Relaxed structures: AgAlO2

In AgAlO2, a fraction x of the Al atoms was replaced by Sc. Every composition used one cell of 12 atoms with 3 of these sites, and the atoms and the lattice relaxed.

AgAlO2 (R-3m), relaxed in PBEsol+D3(BJ) (our DFT code):
{"group": "R-3m", "cell": {"a": 2.857, "c": 18.195}, "sites": [["Ag", "3a", 0, 0, 0], ["Al", "3b", 0, 0, 0.5], ["O", "6c", 0, 0, 0.1141]]}

AgAlO2 (R-3m), relaxed in BEEF-vdW (VASP):
{"group": "R-3m", "cell": {"a": 2.927, "c": 18.656}, "sites": [["Ag", "3a", 0, 0, 0], ["Al", "3b", 0, 0, 0.5], ["O", "6c", 0, 0, 0.1153]]}

AgAlO2 (started in R-3m), relaxed in LDA (SIESTA):
{"group": "C2/m", "cell": {"a": 4.941, "b": 2.853, "c": 6.281, "beta": 105.22}, "sites": [["Ag", "2a", 0, 0, 0], ["Al", "2d", 0, 0.5, 0.5], ["O", "4i", 0.1142, 0, 0.3428]]}

Ag3ScAl2O6 (C2/m), relaxed in PBEsol (VASP):
{"group": "C2/m", "cell": {"a": 5.167, "b": 8.951, "c": 6.337, "beta": 105.74}, "sites": [["Ag", "2a", 0, 0, 0], ["Ag", "4g", 0, 0.3302, 0], ["Al", "4h", 0, 0.1666, 0.5], ["O", "4i", 0.0873, 0, 0.3392], ["O", "8j", 0.1264, 0.3208, 0.3396], ["Sc", "2d", 0, 0.5, 0.5]]}

Ag3ScAl2O6 (C2/m), relaxed in PBEsol+D3(BJ) (our DFT code):
{"group": "C2/m", "cell": {"a": 5.118, "b": 8.865, "c": 6.306, "beta": 105.59}, "sites": [["Ag", "2a", 0, 0, 0], ["Ag", "4g", 0, 0.3309, 0], ["Al", "4h", 0, 0.1666, 0.5], ["O", "4i", 0.0874, 0, 0.3387], ["O", "8j", 0.1264, 0.3208, 0.339], ["Sc", "2d", 0, 0.5, 0.5]]}

Ag3ScAl2O6 (C2/m), relaxed in BEEF-vdW (VASP):
{"group": "C2/m", "cell": {"a": 5.25, "b": 9.095, "c": 6.481, "beta": 105.72}, "sites": [["Ag", "2a", 0, 0, 0], ["Ag", "4g", 0, 0.3305, 0], ["Al", "4h", 0, 0.1666, 0.5], ["O", "4i", 0.0884, 0, 0.3422], ["O", "8j", 0.1269, 0.3209, 0.3425], ["Sc", "2d", 0, 0.5, 0.5]]}

Ag3ScAl2O6 (C2/m), relaxed in LDA (SIESTA):
{"group": "C2/m", "cell": {"a": 5.105, "b": 8.842, "c": 6.305, "beta": 105.52}, "sites": [["Ag", "2a", 0, 0, 0], ["Ag", "4g", 0, 0.3306, 0], ["Al", "4h", 0, 0.1666, 0.5], ["O", "4i", 0.088, 0, 0.3393], ["O", "8j", 0.1266, 0.3209, 0.3396], ["Sc", "2d", 0, 0.5, 0.5]]}

Ag3Sc2AlO6 (C2/m), relaxed in PBEsol (VASP):
{"group": "C2/m", "cell": {"a": 5.358, "b": 9.282, "c": 6.362, "beta": 106.35}, "sites": [["Ag", "2a", 0, 0, 0], ["Ag", "4g", 0, 0.3391, 0], ["Al", "2d", 0, 0.5, 0.5], ["O", "4i", 0.1371, 0, 0.337], ["O", "8j", 0.0998, 0.3454, 0.3371], ["Sc", "4h", 0, 0.1667, 0.5]]}

Ag3Sc2AlO6 (C2/m), relaxed in LDA (SIESTA):
{"group": "C2/m", "cell": {"a": 5.288, "b": 9.163, "c": 6.331, "beta": 106.2}, "sites": [["Ag", "2a", 0, 0, 0], ["Ag", "4g", 0, 0.339, 0], ["Al", "2d", 0, 0.5, 0.5], ["O", "4i", 0.1365, 0, 0.3373], ["O", "8j", 0.1003, 0.345, 0.3374], ["Sc", "4h", 0, 0.1666, 0.5]]}

AgScO2 (C2/m), relaxed in r2SCAN (VASP):
{"group": "C2/m", "cell": {"a": 5.565, "b": 3.213, "c": 6.478, "beta": 106.66}, "sites": [["Ag", "2a", 0, 0, 0], ["O", "4i", 0.1113, 0, 0.3342], ["Sc", "2d", 0, 0.5, 0.5]]}

AgScO2 (started in C2/m), relaxed in PBEsol (VASP):
{"group": "R-3m", "cell": {"a": 3.196, "c": 18.418}, "sites": [["Ag", "3a", 0, 0, 0], ["O", "6c", 0, 0, 0.1113], ["Sc", "3b", 0, 0, 0.5]]}

AgScO2 (started in C2/m), relaxed in PBEsol+D3(BJ) (our DFT code):
{"group": "R-3m", "cell": {"a": 3.159, "c": 18.343}, "sites": [["Ag", "3a", 0, 0, 0], ["O", "6c", 0, 0, 0.1111], ["Sc", "3b", 0, 0, 0.5]]}

AgScO2 (started in C2/m), relaxed in BEEF-vdW (VASP):
{"group": "R-3m", "cell": {"a": 3.25, "c": 18.889}, "sites": [["Ag", "3a", 0, 0, 0], ["O", "6c", 0, 0, 0.1121], ["Sc", "3b", 0, 0, 0.5]]}

AgScO2 (C2/m), relaxed in LDA (SIESTA):
{"group": "C2/m", "cell": {"a": 5.458, "b": 3.151, "c": 6.376, "beta": 106.59}, "sites": [["Ag", "2a", 0, 0, 0], ["O", "4i", 0.1115, 0, 0.3345], ["Sc", "2d", 0, 0.5, 0.5]]}
